Relaxed structures from a DFT study of the reaction N-H* + N-AlMe(OiPr)* → (N)2Al(OiPr)* + CH4 (later ligand exchange; following N-H* + AlMe2(OiPr) → N-AlMe(OiPr)* + CH4; the grafted Al is bonded to one N and one NH2 of the surface) on AlN(10-10), with one NH2 on each top Al and one H on each top N

They can include metastable forms and reference structures, such as a clean host or a free molecule. Learned potentials proposed many of the starting structures, and made any amorphous part.

A slab (Al49C3H41N60O), relaxed in r2SCAN+rVV10 with the first 72 atoms held:
154
Lattice="10.556 0 0 -4.6852 8.7729 0 0 0 30" pbc="T T F"
H 1.182 0.505 6
H 3.919 1.971 6
H 6.657 3.428 6
H -1.161 4.895 6
H 1.577 6.352 6
H 4.315 7.818 6
H 2.739 0.37 6.476
H 5.476 1.83 6.475
H 8.215 3.294 6.476
H 0.396 4.754 6.476
H 3.135 6.218 6.476
H 5.872 7.679 6.476
N 1.778 0.233 6.77
N 4.515 1.695 6.77
N 7.253 3.156 6.771
N -0.566 4.62 6.77
N 2.173 6.081 6.771
N 4.91 7.544 6.77
H 8.093 1.277 7.665
H 0.274 2.738 7.665
H 3.012 4.201 7.665
H 5.75 5.662 7.665
H -2.068 7.125 7.665
H 0.67 8.586 7.665
Al 1.391 0.721 8.49
Al 4.128 2.183 8.49
Al 6.866 3.645 8.49
Al -0.952 5.107 8.49
Al 1.786 6.569 8.49
Al 4.524 8.031 8.49
N 8.298 0.921 8.607
N 0.48 2.384 8.607
N 3.218 3.846 8.607
N 5.956 5.308 8.607
N -1.863 6.77 8.607
N 0.875 8.232 8.607
N 3.023 0.95 9.423
N 5.761 2.412 9.423
N -2.057 3.875 9.423
N 0.681 5.337 9.423
N 3.418 6.799 9.423
N -4.4 8.261 9.423
Al 6.633 0.752 9.457
Al 9.371 2.214 9.457
Al 1.553 3.676 9.457
Al 4.29 5.138 9.457
Al 7.028 6.6 9.457
Al -0.79 8.062 9.457
Al 0.003 0.001 11.213
N 6.924 0.212 11.232
Al 2.741 1.463 11.213
N -0.894 1.674 11.232
Al 5.479 2.925 11.213
N 1.843 3.136 11.232
Al -2.339 4.387 11.213
N 4.581 4.598 11.232
Al 0.398 5.849 11.213
N -3.237 6.06 11.232
Al 3.136 7.311 11.213
N -0.499 7.522 11.232
Al 5.278 0.001 12.131
N 1.648 0.213 12.116
Al 8.016 1.463 12.131
N 4.386 1.676 12.116
Al 0.198 2.925 12.131
N 7.124 3.138 12.116
Al 2.936 4.387 12.131
N -0.694 4.6 12.116
Al 5.673 5.849 12.131
N 2.043 6.062 12.116
Al -2.145 7.311 12.131
N 4.781 7.524 12.116
Al 1.371 0.734 13.901
N 8.289 0.938 13.927
Al 4.113 2.191 13.903
N 0.472 2.408 13.921
Al 6.854 3.665 13.894
N 3.213 3.865 13.922
Al -0.968 5.12 13.912
N 5.949 5.335 13.919
Al 1.761 6.581 13.905
N -1.867 6.789 13.921
Al 4.502 8.041 13.911
N 0.865 8.251 13.919
Al 6.639 0.721 14.831
N 3.013 0.94 14.796
Al 9.379 2.196 14.819
N 5.774 2.409 14.767
Al 1.567 3.654 14.825
N -2.065 3.873 14.808
Al 4.3 5.122 14.816
N 0.682 5.332 14.819
Al -3.513 6.58 14.826
N 3.4 6.79 14.812
Al -0.777 8.037 14.825
N -4.4 8.257 14.799
Al 5.485 2.962 16.524
Al 0 0.035 16.566
N 6.881 0.18 16.636
Al 2.761 1.506 16.571
N 9.655 1.676 16.609
N 1.826 3.137 16.62
Al -2.358 4.417 16.588
N 4.588 4.611 16.602
Al 0.401 5.859 16.604
N 7.301 6.065 16.62
Al 3.112 7.319 16.595
N -0.497 7.506 16.616
N 1.678 0.206 17.427
N 4.407 1.756 17.357
N 7.142 3.111 17.419
N -0.688 4.585 17.432
N 4.784 7.546 17.388
Al 5.192 0.042 17.537
Al 8.014 1.413 17.533
Al 0.175 2.915 17.532
Al 5.641 5.878 17.535
N 2.084 5.986 17.506
Al 2.999 4.286 17.556
Al -2.128 7.277 17.559
H 4.553 7.92 18.323
H 1.55 0.484 18.401
H 6.954 3.342 18.403
H -0.924 4.997 18.352
H 1.919 6.331 18.455
N 8.255 0.766 19.233
Al 4.531 1.972 19.231
N -1.927 6.613 19.247
N 4.855 0.17 19.334
N 0.39 2.575 19.334
N 3.186 3.428 19.298
N 5.522 5.574 19.312
H 2.217 3.128 19.528
H 7.364 0.599 19.695
H 0.322 1.646 19.728
H -2.75 6.209 19.678
H 5.746 4.697 19.763
H 8.793 1.35 19.861
H -1.44 7.201 19.91
H -0.115 3.189 19.963
H 3.484 4.103 20
H 5.517 6.33 19.983
O 5.816 2.813 20.093
H 0.485 8.416 20.135
H 7.695 4.319 21.087
H 8.08 2.652 21.539
C 5.972 3.068 21.47
C 7.409 3.491 21.738
H 5.312 3.908 21.762
H 6.232 1.012 22.069
H 4.551 1.561 22.132
C 5.588 1.859 22.314
H 7.542 3.802 22.777
H 5.692 2.08 23.378

A slab (Al49C3H41N60O), relaxed in r2SCAN+rVV10 with the first 72 atoms held:
154
Lattice="10.556 0 0 -4.6852 8.7729 0 0 0 30" pbc="T T F"
H 1.182 0.505 6
H 3.919 1.971 6
H 6.657 3.428 6
H -1.161 4.895 6
H 1.577 6.352 6
H 4.315 7.818 6
H 2.739 0.37 6.476
H 5.476 1.83 6.475
H 8.215 3.294 6.476
H 0.396 4.754 6.476
H 3.135 6.218 6.476
H 5.872 7.679 6.476
N 1.778 0.233 6.77
N 4.515 1.695 6.77
N 7.253 3.156 6.771
N -0.566 4.62 6.77
N 2.173 6.081 6.771
N 4.91 7.544 6.77
H 8.093 1.277 7.665
H 0.274 2.738 7.665
H 3.012 4.201 7.665
H 5.75 5.662 7.665
H -2.068 7.125 7.665
H 0.67 8.586 7.665
Al 1.391 0.721 8.49
Al 4.128 2.183 8.49
Al 6.866 3.645 8.49
Al -0.952 5.107 8.49
Al 1.786 6.569 8.49
Al 4.524 8.031 8.49
N 8.298 0.921 8.607
N 0.48 2.384 8.607
N 3.218 3.846 8.607
N 5.956 5.308 8.607
N -1.863 6.77 8.607
N 0.875 8.232 8.607
N 3.023 0.95 9.423
N 5.761 2.412 9.423
N -2.057 3.875 9.423
N 0.681 5.337 9.423
N 3.418 6.799 9.423
N -4.4 8.261 9.423
Al 6.633 0.752 9.457
Al 9.371 2.214 9.457
Al 1.553 3.676 9.457
Al 4.29 5.138 9.457
Al 7.028 6.6 9.457
Al -0.79 8.062 9.457
Al 0.003 0.001 11.213
N 6.924 0.212 11.232
Al 2.741 1.463 11.213
N -0.894 1.674 11.232
Al 5.479 2.925 11.213
N 1.843 3.136 11.232
Al -2.339 4.387 11.213
N 4.581 4.598 11.232
Al 0.398 5.849 11.213
N -3.237 6.06 11.232
Al 3.136 7.311 11.213
N -0.499 7.522 11.232
Al 5.278 0.001 12.131
N 1.648 0.213 12.116
Al 8.016 1.463 12.131
N 4.386 1.676 12.116
Al 0.198 2.925 12.131
N 7.124 3.138 12.116
Al 2.936 4.387 12.131
N -0.694 4.6 12.116
Al 5.673 5.849 12.131
N 2.043 6.062 12.116
Al -2.145 7.311 12.131
N 4.781 7.524 12.116
Al 1.371 0.734 13.901
N 8.289 0.937 13.926
Al 4.113 2.19 13.903
N 0.472 2.408 13.92
Al 6.853 3.665 13.894
N 3.213 3.864 13.921
Al -0.968 5.12 13.912
N 5.949 5.334 13.919
Al 1.762 6.582 13.905
N -1.867 6.789 13.921
Al 4.502 8.041 13.91
N 0.865 8.251 13.92
Al 6.639 0.72 14.831
N 3.014 0.94 14.797
Al 9.379 2.195 14.816
N 5.776 2.408 14.77
Al 1.567 3.654 14.824
N -2.065 3.872 14.807
Al 4.3 5.121 14.815
N 0.682 5.333 14.818
Al -3.513 6.58 14.825
N 3.401 6.79 14.812
Al -0.777 8.037 14.827
N -4.4 8.257 14.799
Al 5.483 2.961 16.527
Al 0.001 0.033 16.567
N 6.883 0.18 16.638
Al 2.761 1.504 16.573
N 9.653 1.673 16.604
N 1.824 3.136 16.618
Al -2.357 4.418 16.586
N 4.585 4.608 16.601
Al 0.4 5.86 16.602
N 7.302 6.065 16.619
Al 3.114 7.317 16.596
N -0.497 7.508 16.619
N 1.677 0.205 17.43
N 4.409 1.755 17.362
N 7.14 3.114 17.428
N -0.687 4.584 17.428
N 4.787 7.541 17.391
Al 5.194 0.042 17.541
Al 8.016 1.415 17.53
Al 0.172 2.913 17.526
Al 5.643 5.87 17.536
N 2.083 5.986 17.505
Al 2.995 4.285 17.555
Al -2.129 7.276 17.564
H -0.922 4.996 18.349
H 4.567 7.916 18.328
H 1.546 0.496 18.401
H 6.974 3.366 18.409
H 1.917 6.328 18.456
N 8.246 0.768 19.229
Al 4.526 1.973 19.238
N -1.918 6.604 19.246
N 4.864 0.173 19.342
N 0.372 2.53 19.321
N 3.16 3.411 19.287
N 5.539 5.547 19.307
H 2.198 3.077 19.501
H 7.348 0.496 19.622
H 0.167 1.605 19.676
H -2.726 6.17 19.678
H 5.73 4.673 19.785
H 8.655 1.394 19.91
H -1.441 7.192 19.917
H -0.057 3.183 19.967
H 3.436 4.07 20.011
H 5.533 6.307 19.974
H 0.475 8.405 20.141
O 5.727 2.822 20.222
C 5.66 2.68 21.632
H 6.86 0.878 21.717
H 4.738 2.134 21.914
H 7.773 2.385 21.886
H 4.745 4.625 21.959
H 6.51 4.614 22.052
C 6.842 1.876 22.152
C 5.607 4.048 22.299
H 6.8 1.78 23.239
H 5.548 3.95 23.385

A slab (Al49C3H41N60O), relaxed in r2SCAN+rVV10 with the first 72 atoms held:
154
Lattice="10.556 0 0 -4.6852 8.7729 0 0 0 30" pbc="T T F"
H 1.182 0.505 6
H 3.92 1.971 6
H 6.657 3.428 6
H -1.161 4.895 6
H 1.577 6.352 6
H 4.315 7.818 6
H 2.739 0.37 6.476
H 5.476 1.83 6.475
H 8.215 3.294 6.476
H 0.396 4.754 6.476
H 3.135 6.218 6.476
H 5.872 7.679 6.476
N 1.778 0.233 6.77
N 4.515 1.695 6.77
N 7.253 3.156 6.77
N -0.566 4.62 6.77
N 2.173 6.081 6.771
N 4.91 7.544 6.77
H 8.093 1.277 7.665
H 0.274 2.738 7.665
H 3.012 4.201 7.665
H 5.75 5.662 7.665
H -2.068 7.125 7.665
H 0.67 8.586 7.665
Al 1.391 0.721 8.49
Al 4.128 2.183 8.49
Al 6.866 3.645 8.49
Al -0.952 5.107 8.49
Al 1.786 6.569 8.49
Al 4.524 8.031 8.49
N 8.298 0.921 8.608
N 0.48 2.384 8.607
N 3.218 3.846 8.607
N 5.956 5.308 8.607
N -1.863 6.77 8.607
N 0.875 8.232 8.607
N 3.023 0.95 9.423
N 5.761 2.412 9.423
N -2.057 3.875 9.423
N 0.681 5.337 9.423
N 3.418 6.799 9.423
N -4.4 8.261 9.423
Al 6.633 0.752 9.457
Al 9.371 2.214 9.457
Al 1.553 3.676 9.457
Al 4.29 5.138 9.457
Al 7.028 6.6 9.457
Al -0.79 8.062 9.457
Al 0.003 0.001 11.213
N 6.924 0.212 11.232
Al 2.741 1.463 11.213
N -0.894 1.674 11.232
Al 5.479 2.925 11.213
N 1.844 3.136 11.232
Al -2.339 4.387 11.213
N 4.581 4.598 11.232
Al 0.398 5.849 11.213
N -3.237 6.06 11.232
Al 3.136 7.311 11.213
N -0.499 7.522 11.232
Al 5.278 0.001 12.131
N 1.648 0.214 12.116
Al 8.016 1.463 12.131
N 4.386 1.676 12.116
Al 0.198 2.925 12.131
N 7.124 3.138 12.116
Al 2.936 4.387 12.131
N -0.694 4.6 12.116
Al 5.673 5.849 12.131
N 2.043 6.062 12.116
Al -2.145 7.311 12.131
N 4.781 7.524 12.116
Al 1.371 0.735 13.901
N 8.289 0.938 13.926
Al 4.113 2.191 13.904
N 0.472 2.409 13.92
Al 6.853 3.665 13.895
N 3.213 3.865 13.922
Al -0.968 5.12 13.912
N 5.949 5.334 13.92
Al 1.761 6.582 13.905
N -1.867 6.79 13.923
Al 4.502 8.041 13.91
N 0.865 8.252 13.92
Al 6.639 0.721 14.832
N 3.013 0.941 14.797
Al 9.379 2.196 14.816
N 5.774 2.409 14.77
Al 1.566 3.655 14.823
N -2.065 3.873 14.808
Al 4.301 5.122 14.817
N 0.681 5.334 14.819
Al -3.513 6.58 14.827
N 3.4 6.79 14.811
Al -0.777 8.038 14.828
N -4.4 8.257 14.797
Al 5.481 2.958 16.528
Al 0 0.034 16.565
N 6.884 0.182 16.638
Al 2.759 1.505 16.572
N 9.654 1.676 16.604
N 1.824 3.137 16.617
Al -2.358 4.418 16.588
N 4.588 4.609 16.604
Al 0.399 5.862 16.603
N 7.302 6.064 16.622
Al 3.113 7.32 16.592
N -0.496 7.51 16.622
N 1.676 0.206 17.429
N 4.404 1.751 17.362
N 7.141 3.112 17.425
N -0.687 4.585 17.43
N 4.787 7.542 17.383
Al 5.197 0.045 17.544
Al 8.018 1.416 17.531
Al 0.172 2.915 17.527
Al 5.643 5.873 17.543
N 2.082 5.99 17.502
Al 2.994 4.29 17.551
Al -2.13 7.277 17.563
H 4.565 7.921 18.317
H 1.543 0.491 18.4
H 6.942 3.359 18.402
H -0.921 4.998 18.351
H 1.918 6.329 18.454
N 8.262 0.745 19.22
Al 4.514 1.977 19.241
N -1.91 6.616 19.248
N 0.378 2.541 19.322
N 3.164 3.426 19.278
N 5.542 5.59 19.322
N 4.899 0.187 19.351
H 2.203 3.099 19.5
H 7.385 0.426 19.623
H 0.217 1.614 19.694
H -2.719 6.19 19.687
H 5.699 4.727 19.832
H 8.707 1.322 19.92
H -1.421 7.2 19.912
H -0.051 3.189 19.974
H 3.457 4.071 20.009
H 5.494 6.371 19.962
H 0.492 8.408 20.149
O 5.684 2.884 20.186
H 8.189 3.412 20.657
H 6.716 1.463 21.262
C 6.362 2.5 21.359
C 7.565 3.41 21.555
H 7.238 4.438 21.733
H 4.567 1.89 22.401
H 8.172 3.089 22.404
C 5.415 2.564 22.55
H 5.03 3.58 22.668
H 5.918 2.274 23.476

A slab (Al49C3H41N60O), relaxed in r2SCAN+rVV10 with the first 72 atoms held:
154
Lattice="10.556 0 0 -4.6852 8.7729 0 0 0 30" pbc="T T F"
H 1.182 0.505 6
H 3.919 1.971 6
H 6.657 3.428 6
H -1.161 4.895 6
H 1.577 6.352 6
H 4.315 7.818 6
H 2.739 0.37 6.476
H 5.476 1.83 6.475
H 8.215 3.294 6.476
H 0.396 4.754 6.476
H 3.135 6.218 6.476
H 5.872 7.679 6.476
N 1.778 0.233 6.77
N 4.515 1.695 6.77
N 7.253 3.156 6.771
N -0.566 4.62 6.77
N 2.173 6.081 6.771
N 4.91 7.544 6.77
H 8.093 1.277 7.665
H 0.274 2.738 7.665
H 3.012 4.201 7.665
H 5.75 5.662 7.665
H -2.068 7.125 7.665
H 0.67 8.586 7.665
Al 1.391 0.721 8.49
Al 4.128 2.183 8.49
Al 6.866 3.645 8.49
Al -0.952 5.107 8.49
Al 1.786 6.569 8.49
Al 4.524 8.031 8.49
N 8.298 0.921 8.607
N 0.48 2.384 8.607
N 3.218 3.846 8.607
N 5.956 5.308 8.607
N -1.863 6.77 8.607
N 0.875 8.232 8.607
N 3.023 0.95 9.423
N 5.761 2.412 9.423
N -2.057 3.875 9.423
N 0.681 5.337 9.423
N 3.418 6.799 9.423
N -4.4 8.261 9.423
Al 6.633 0.752 9.457
Al 9.371 2.214 9.457
Al 1.553 3.676 9.457
Al 4.29 5.138 9.457
Al 7.028 6.6 9.457
Al -0.79 8.062 9.457
Al 0.003 0.001 11.213
N 6.924 0.212 11.232
Al 2.741 1.463 11.213
N -0.894 1.674 11.232
Al 5.479 2.925 11.213
N 1.843 3.136 11.232
Al -2.339 4.387 11.213
N 4.581 4.598 11.232
Al 0.398 5.849 11.213
N -3.237 6.06 11.232
Al 3.136 7.311 11.213
N -0.499 7.522 11.232
Al 5.278 0.001 12.131
N 1.648 0.213 12.116
Al 8.016 1.463 12.131
N 4.386 1.676 12.116
Al 0.198 2.925 12.131
N 7.124 3.138 12.116
Al 2.936 4.387 12.131
N -0.694 4.6 12.116
Al 5.673 5.849 12.131
N 2.043 6.062 12.116
Al -2.145 7.311 12.131
N 4.781 7.524 12.116
Al 1.371 0.735 13.901
N 8.289 0.938 13.926
Al 4.112 2.191 13.903
N 0.472 2.408 13.92
Al 6.853 3.665 13.895
N 3.213 3.865 13.922
Al -0.968 5.12 13.912
N 5.949 5.335 13.919
Al 1.761 6.582 13.905
N -1.867 6.79 13.923
Al 4.502 8.041 13.91
N 0.865 8.252 13.92
Al 6.639 0.721 14.831
N 3.013 0.94 14.796
Al 9.379 2.196 14.816
N 5.774 2.409 14.77
Al 1.566 3.655 14.823
N -2.065 3.873 14.808
Al 4.301 5.122 14.816
N 0.681 5.334 14.819
Al -3.513 6.58 14.827
N 3.4 6.79 14.81
Al -0.777 8.038 14.828
N -4.4 8.258 14.797
Al 5.481 2.958 16.528
Al 0 0.034 16.564
N 6.884 0.183 16.637
Al 2.759 1.505 16.572
N 9.654 1.676 16.605
N 1.824 3.137 16.616
Al -2.358 4.418 16.587
N 4.588 4.609 16.603
Al 0.399 5.862 16.603
N 7.302 6.064 16.622
Al 3.113 7.319 16.592
N -0.496 7.511 16.622
N 1.676 0.206 17.429
N 4.404 1.752 17.362
N 7.141 3.112 17.424
N -0.688 4.586 17.43
N 4.787 7.542 17.382
Al 5.197 0.046 17.544
Al 8.017 1.415 17.531
Al 0.173 2.915 17.527
Al 2.994 4.29 17.55
Al 5.643 5.873 17.543
N 2.082 5.99 17.502
Al -2.13 7.277 17.562
H 4.563 7.922 18.316
H 1.542 0.488 18.401
H 6.942 3.359 18.401
H -0.921 4.999 18.351
H 1.918 6.328 18.454
N 8.264 0.744 19.218
Al 4.514 1.978 19.24
N -1.911 6.616 19.247
N 0.377 2.553 19.324
N 3.166 3.428 19.278
N 5.546 5.591 19.322
N 4.899 0.188 19.351
H 2.202 3.108 19.501
H 7.387 0.436 19.631
H 0.249 1.625 19.707
H -2.721 6.191 19.685
H 5.7 4.729 19.832
H 8.727 1.313 19.913
H -1.421 7.198 19.913
H -0.069 3.194 19.971
H 3.463 4.073 20.007
H 5.488 6.371 19.961
H 0.493 8.409 20.149
O 5.684 2.885 20.186
H 8.188 3.415 20.652
H 6.718 1.467 21.263
C 6.363 2.504 21.359
C 7.566 3.415 21.551
H 7.239 4.443 21.728
H 4.571 1.892 22.405
H 8.175 3.096 22.4
C 5.418 2.569 22.551
H 5.031 3.585 22.666
H 5.923 2.283 23.477
